Relaxed surfaces of GdAl23TiSi5O48 (Pm)

Miller indices refer to the conventional cell with roughly a = 11.8 Å, b = 8.6 Å, c = 9.1 Å, beta = 125.1°. A slab's termination, or an adsorbate's site, needn't be the most stable one. Unless it was free, the lattice is the bulk crystal's, which may come from another functional.

A (001) slab (46 Al, 2 Gd, 96 O, 10 Si and 2 Ti atoms, net moment 14 μB), relaxed in r2SCAN with the first 55 atoms held:
156
Lattice="8.5841 0 0 0 11.8494 0 0 0 29.3242" pbc="T T F"
O 2.877 3.849 12.334
O 5.707 3.849 12.334
O 1.459 9.734 12.274
O 7.125 9.734 12.274
O 4.292 9.762 12.311
O 0 3.856 12.351
Al 1.415 11.655 12.907
Al 7.169 11.655 12.907
Al 0 5.66 13.098
Al 2.874 5.714 13.105
Al 5.71 5.714 13.105
Al 4.292 11.612 13.055
O 1.454 1.614 13.41
O 7.13 1.614 13.41
O 4.292 1.607 13.466
O 2.864 7.561 13.499
O 5.72 7.561 13.499
Al 0 2.546 13.56
Al 2.868 2.59 13.63
Al 5.716 2.59 13.63
Al 4.292 8.548 13.636
Al 1.47 8.591 13.595
Al 7.114 8.591 13.595
O 0 7.598 13.674
O 2.834 11.192 14.145
O 5.75 11.192 14.145
O 0 11.279 14.068
O 1.435 5.305 14.194
O 4.292 5.32 14.206
O 7.149 5.305 14.194
O 0 3.365 15.118
O 2.868 3.461 15.157
O 5.716 3.461 15.157
O 1.508 9.333 15.212
O 7.077 9.333 15.212
O 4.292 9.406 15.195
Si 1.416 4.438 15.732
Si 7.168 4.438 15.732
Si 4.292 4.528 15.749
Si 2.909 10.469 15.732
Si 5.675 10.469 15.732
Ti 0 10.726 15.759
O 0 5.394 16.242
O 4.292 11.533 16.249
O 2.841 5.544 16.306
O 5.743 5.544 16.306
Gd 0 7.554 16.297
O 1.566 11.612 16.329
O 7.018 11.612 16.329
O 1.454 3.642 17.257
O 7.13 3.642 17.257
O 4.292 3.721 17.28
O 2.88 9.773 17.331
O 5.704 9.773 17.331
O 0 9.674 17.409
O 4.702 4.609 7.638
O 1.947 4.785 7.564
O 2.859 10.511 7.642
O 5.674 10.521 7.638
O 7.382 4.063 7.699
O 8.555 10.729 7.671
Ti 0.294 5.333 8.268
Si 6.127 4.849 8.401
Si 3.322 5.138 8.407
Si 4.265 10.849 8.428
Si 1.449 10.921 8.403
Si 7.081 10.93 8.399
O 6.955 6.29 8.694
O 1.646 0.625 8.785
O 6.893 0.633 8.798
O 3.787 6.625 8.811
O 0.972 6.799 8.906
O 4.273 0.508 9.042
Gd 8.558 2.155 9.013
O 4.267 10.003 9.822
O 1.404 10.101 9.805
O 7.119 10.113 9.799
O 0.154 4.404 9.866
O 3.01 4.445 9.866
O 5.785 4.469 9.943
Al 2.881 1.21 10.196
Al 5.721 1.198 10.22
Al 7.107 7.089 10.349
Al 4.19 7.135 10.423
O 1.567 2.359 10.522
Al 1.346 7.246 10.545
O 4.315 2.239 10.649
O 7.064 2.348 10.559
O 5.676 8.025 10.604
O 2.806 8.107 10.797
O 8.455 8.115 10.799
Al 2.854 9.915 11.046
Al 5.703 9.863 11.029
Al 8.555 9.983 11.039
Al 1.53 4.042 11.086
Al 4.327 3.986 11.08
Al 7.147 4.024 11.164
O 2.861 11.776 11.567
O 5.716 11.765 11.571
O 1.428 5.902 11.734
O 4.296 5.898 11.737
O 7.188 5.883 11.707
O 8.579 11.704 11.656
Al 4.292 0.595 17.746
O 0 1.337 17.87
O 2.867 1.528 17.914
O 5.716 1.529 17.913
Al 2.792 6.39 17.885
Al 5.792 6.391 17.884
O 4.292 7.296 17.925
O 1.469 7.514 17.922
O 7.115 7.515 17.922
Al 1.49 0.489 17.99
Al 7.094 0.491 17.989
Al 0 3.089 18.359
Al 2.813 3.34 18.423
Al 5.771 3.341 18.423
Al 4.292 9.052 18.369
Al 1.5 9.313 18.526
Al 7.085 9.314 18.526
O 2.773 5.172 19.168
O 5.812 5.172 19.165
O 1.524 11.103 19.23
O 7.061 11.105 19.229
O 4.292 11.744 19.387
O 1.393 2.898 19.591
O 7.191 2.896 19.59
O 2.958 9.051 19.628
O 5.627 9.052 19.627
O 4.291 2.986 19.737
O 0 8.964 19.734
O 8.581 5.5 20.125
Al 4.292 1.372 20.509
Al 8.582 7.335 20.453
Al 2.827 10.992 20.644
Al 5.762 10.995 20.643
Al 1.707 5.301 20.661
Al 6.869 5.307 20.662
Al 4.287 4.393 20.929
Al 0.002 10.567 20.892
O 0.001 0.551 21.015
Al 7.351 1.952 21.15
O 1.616 7.101 21.129
O 6.964 7.105 21.13
O 2.736 0.988 21.19
O 5.849 0.989 21.189
Al 1.236 1.953 21.151
Al 2.793 8.484 21.35
Al 5.786 8.49 21.351
O 4.295 10.474 21.496
O 1.619 9.978 21.593
O 6.967 9.98 21.593
O 2.759 4.4 21.674
O 5.816 4.407 21.674
O 4.29 7.773 21.838
O 0 2.863 21.966

A (20-1) slab (46 Al, 2 Gd, 96 O, 10 Si and 2 Ti atoms, net moment 14 μB), relaxed in r2SCAN with the first 64 atoms held:
156
Lattice="8.5841 0 0 0 14.9221 0 0 0 27.6228" pbc="T T F"
Al 4.292 2.774 11.713
Al 1.415 2.926 11.742
Al 7.169 2.926 11.742
O 0 4.112 11.72
O 0 7.035 11.722
Al 0 10.19 11.69
Al 2.874 10.188 11.745
Al 5.71 10.188 11.745
O 2.872 4.141 11.801
O 5.712 4.141 11.801
O 4.292 11.529 11.832
O 2.841 6.986 11.878
O 5.743 6.986 11.878
O 1.422 11.519 11.853
O 7.162 11.519 11.853
O 4.292 14.509 11.937
O 1.566 14.437 12.023
O 7.018 14.437 12.023
Al 2.815 5.55 12.919
Al 5.769 5.55 12.919
Al 4.292 12.995 12.869
Al 1.457 12.928 12.965
Al 7.127 12.928 12.965
O 4.292 2.539 13.588
O 1.454 2.595 13.59
O 7.13 2.595 13.59
O 2.864 9.97 13.621
O 5.72 9.97 13.621
O 0 9.799 13.675
O 4.292 5.479 13.888
Gd 0 7.184 13.878
O 0 12.887 13.895
O 2.901 12.888 13.899
O 5.683 12.888 13.899
O 1.507 5.602 14.035
O 7.077 5.602 14.035
Al 0 2.535 14.532
Al 2.868 2.469 14.583
Al 5.716 2.469 14.583
Al 4.292 9.927 14.617
Al 1.47 9.972 14.656
Al 7.114 9.972 14.656
O 0 1.061 15.495
O 1.508 8.432 15.547
O 7.077 8.432 15.547
O 2.868 1.031 15.594
O 5.716 1.031 15.594
O 4.292 8.457 15.618
O 0 3.862 15.723
O 2.877 3.878 15.714
O 5.707 3.878 15.714
O 1.459 11.395 15.668
O 4.292 11.361 15.7
O 7.125 11.395 15.668
Al 1.472 5.17 15.805
Al 4.292 5.245 15.762
Al 7.112 5.17 15.805
Al 2.872 12.731 15.766
Al 5.712 12.731 15.766
Al 0 12.76 15.889
O 1.454 13.879 15.973
O 7.13 13.879 15.973
O 0 6.277 16.093
O 4.292 13.864 16.053
O 2.882 2.078 7.711
O 5.702 2.078 7.711
O 1.442 9.618 7.719
O 4.292 9.554 7.731
O 7.142 9.618 7.719
O 0 1.869 7.834
Al 0 9.449 8.526
Al 4.292 1.941 8.584
Al 1.474 1.985 8.583
Al 7.11 1.985 8.583
Al 2.862 9.432 8.561
Al 5.723 9.432 8.561
O 0 8.007 9.632
O 1.587 0.517 9.735
O 6.998 0.517 9.735
O 1.458 3.463 9.724
O 7.126 3.463 9.724
O 2.865 7.998 9.719
O 5.72 7.998 9.719
O 4.292 0.52 9.788
O 4.292 3.441 9.776
O 0 10.79 9.849
O 2.867 10.858 9.818
O 5.717 10.858 9.818
Al 2.862 4.677 9.99
Al 5.722 4.677 9.99
O 1.451 5.876 9.983
O 4.292 5.864 10.046
O 7.133 5.876 9.983
Al 1.442 12.075 10.039
Al 4.292 12.112 10.042
Al 7.142 12.075 10.039
O 0 13.168 9.982
Al 0 4.717 10.069
O 2.871 13.27 10.144
O 5.713 13.27 10.144
Ti 0 0.1 10.705
Si 1.411 7.497 10.669
Si 4.292 7.498 10.738
Si 7.173 7.497 10.669
Si 2.886 0.072 10.831
Si 5.698 0.072 10.831
O 0 1.743 11.509
O 2.843 1.702 11.492
O 5.742 1.702 11.492
O 1.435 9.077 11.494
O 4.292 9.078 11.495
O 7.149 9.077 11.494
O 2.884 6.33 16.172
O 5.701 6.33 16.172
Si 1.423 0.523 16.67
Si 7.161 0.523 16.67
Si 4.292 0.511 16.754
Si 2.917 7.963 16.762
Si 5.667 7.963 16.762
Ti 0 7.943 17.074
Al 0 3.323 17.448
O 2.845 9.665 17.397
O 5.739 9.665 17.397
O 4.292 2.147 17.464
O 1.441 2.175 17.455
O 7.144 2.175 17.455
Al 2.879 3.33 17.482
Al 5.705 3.33 17.482
Al 4.292 10.826 17.467
Al 1.409 10.927 17.492
Al 7.175 10.927 17.492
O 0 9.731 17.616
O 0 12.09 17.615
O 0 0.151 17.676
O 2.855 12.078 17.744
O 5.729 12.078 17.744
O 2.83 0.055 17.769
O 5.754 0.055 17.769
O 4.292 4.547 17.78
O 1.43 4.561 17.77
O 7.154 4.561 17.77
O 4.292 7.542 17.839
O 1.609 7.5 17.899
O 6.975 7.5 17.899
Al 4.292 6.027 18.947
Al 2.832 13.535 18.907
Al 5.752 13.535 18.907
Al 1.487 5.985 18.969
Al 7.097 5.985 18.969
O 0 6.095 19.707
O 4.292 13.45 19.712
O 2.889 5.847 19.844
O 5.695 5.847 19.844
O 1.5 13.544 19.945
O 7.084 13.544 19.945
Gd 0 14.849 19.908
